Relaxed structures: F-43m SiC(110) on Pnma YF3(010)

2 cells of SiC(110) on 1 of YF3(010), with [001] along [001]; the film is strained by +3.5% and −0.2% in the plane and +0.0% along its normal. The learned potential PET-MAD placed the film on the substrate, for up to three pairs of terminations. DFT then relaxed up to 6 Å on each side of the interface, with the rest of the substrate held and the rest of the film rigid, and the same atoms of each slab alone.

The interface (24 C, 36 F, 24 Si and 12 Y atoms), relaxed in r2SCAN+rVV10:
96
Lattice="4.3396 0 0 0 6.3697 0 0 0 51.2" pbc="T T F"
F 3.741 1.006 6.656
F 2.769 4.191 6.656
F 1.725 0.131 7.88
Y 2.512 2.375 7.924
F 0.448 3.318 7.88
Y 3.999 5.559 7.923
F 3.79 1.052 9.24
F 2.72 4.237 9.242
F 1.651 2.14 10.075
F 0.52 5.327 10.075
Y 0.273 0.836 11.367
F 3.97 3.051 11.376
Y 1.893 4.021 11.367
F 2.541 6.234 11.376
F 1.659 2.127 12.655
F 0.511 5.311 12.655
F 3.829 1.058 13.518
F 2.68 4.243 13.518
F 1.801 0.134 14.795
Y 2.441 2.351 14.795
F 0.369 3.319 14.795
Y 4.068 5.535 14.795
F 3.829 1.058 16.073
F 2.68 4.243 16.073
F 1.659 2.127 16.935
F 0.511 5.311 16.935
Y 0.272 0.834 18.213
F 3.97 3.051 18.213
Y 1.898 4.019 18.213
F 2.539 6.236 18.213
F 1.659 2.127 19.49
F 0.511 5.311 19.49
F 3.829 1.058 20.353
F 2.68 4.243 20.353
F 1.807 0.148 21.649
Y 2.428 2.359 21.634
F 0.368 3.323 21.644
Y 4.076 5.528 21.642
F 3.881 1.099 22.846
F 2.639 4.253 22.876
F 0.499 5.338 23.818
F 1.742 2.113 23.9
F 3.96 3.103 24.812
F 2.596 6.2 24.863
Y 0.142 0.901 24.98
Y 2.034 4.059 25.116
F 0.814 5.562 26.361
F 1.107 2.395 26.487
C 3.399 0.888 27.633
C 3.303 4.053 27.622
Si 4.275 2.481 27.839
Si 4.23 5.633 27.844
Si 2.231 0.883 29.13
C 1.162 2.477 29.219
Si 2.222 4.054 29.168
C 1.165 5.646 29.189
C 3.315 0.875 30.722
C 3.322 4.061 30.733
Si 0.059 5.655 30.749
Si 0.057 2.466 30.758
Si 2.231 0.875 32.272
C 1.158 2.467 32.284
Si 2.232 4.062 32.275
C 1.157 5.654 32.279
C 3.326 0.876 33.817
Si 0.059 2.468 33.818
C 3.326 4.061 33.817
Si 0.059 5.653 33.818
Si 2.229 0.876 35.356
C 1.157 2.468 35.356
Si 2.229 4.061 35.356
C 1.157 5.653 35.356
C 3.326 0.876 36.895
Si 0.059 2.468 36.895
C 3.326 4.061 36.895
Si 0.059 5.653 36.895
Si 2.229 0.876 38.434
C 1.157 2.468 38.434
Si 2.229 4.061 38.434
C 1.157 5.653 38.434
C 3.329 0.876 39.97
Si 0.061 2.469 39.97
C 3.329 4.061 39.97
Si 0.061 5.653 39.97
Si 2.226 0.876 41.486
C 1.15 2.469 41.511
Si 2.226 4.061 41.486
C 1.15 5.653 41.511
C 3.355 0.874 43.065
Si 0.059 2.465 43.09
C 3.355 4.059 43.065
Si 0.059 5.65 43.09
Si 2.002 0.876 44.328
Si 2.002 4.061 44.328
C 1.218 2.467 44.54
C 1.218 5.652 44.54

The strained slab of F-43m SiC(110) alone (24 C and 24 Si atoms), relaxed in r2SCAN+rVV10:
48
Lattice="4.3396 0 0 0 6.3697 0 0 0 30.24" pbc="T T F"
C 3.364 0.873 6.687
C 3.364 4.058 6.687
Si 4.171 2.466 6.895
Si 4.171 5.65 6.896
Si 2.213 0.873 8.141
Si 2.213 4.057 8.142
C 1.168 2.465 8.174
C 1.169 5.65 8.175
C 3.299 0.873 9.732
Si 0.034 2.465 9.745
C 3.299 4.058 9.732
Si 0.034 5.65 9.745
Si 2.215 0.873 11.269
C 1.142 2.465 11.272
Si 2.214 4.058 11.269
C 1.142 5.65 11.272
C 3.308 0.873 12.811
Si 0.041 2.466 12.811
C 3.308 4.058 12.811
Si 0.041 5.651 12.811
C 1.138 2.466 14.35
C 1.138 5.651 14.35
Si 2.211 0.873 14.35
Si 2.211 4.058 14.35
C 3.308 0.873 15.889
Si 0.041 2.466 15.889
C 3.308 4.058 15.889
Si 0.041 5.651 15.889
Si 2.211 0.873 17.428
C 1.138 2.466 17.427
Si 2.211 4.058 17.428
C 1.138 5.651 17.427
C 3.311 0.873 18.964
Si 0.043 2.466 18.964
C 3.311 4.058 18.964
Si 0.043 5.651 18.964
Si 2.207 0.873 20.48
C 1.132 2.466 20.504
Si 2.207 4.058 20.48
C 1.132 5.651 20.504
C 3.337 0.871 22.059
Si 0.041 2.463 22.083
C 3.337 4.056 22.059
Si 0.041 5.648 22.083
Si 1.983 0.874 23.322
Si 1.983 4.059 23.322
C 1.2 2.464 23.534
C 1.2 5.649 23.534
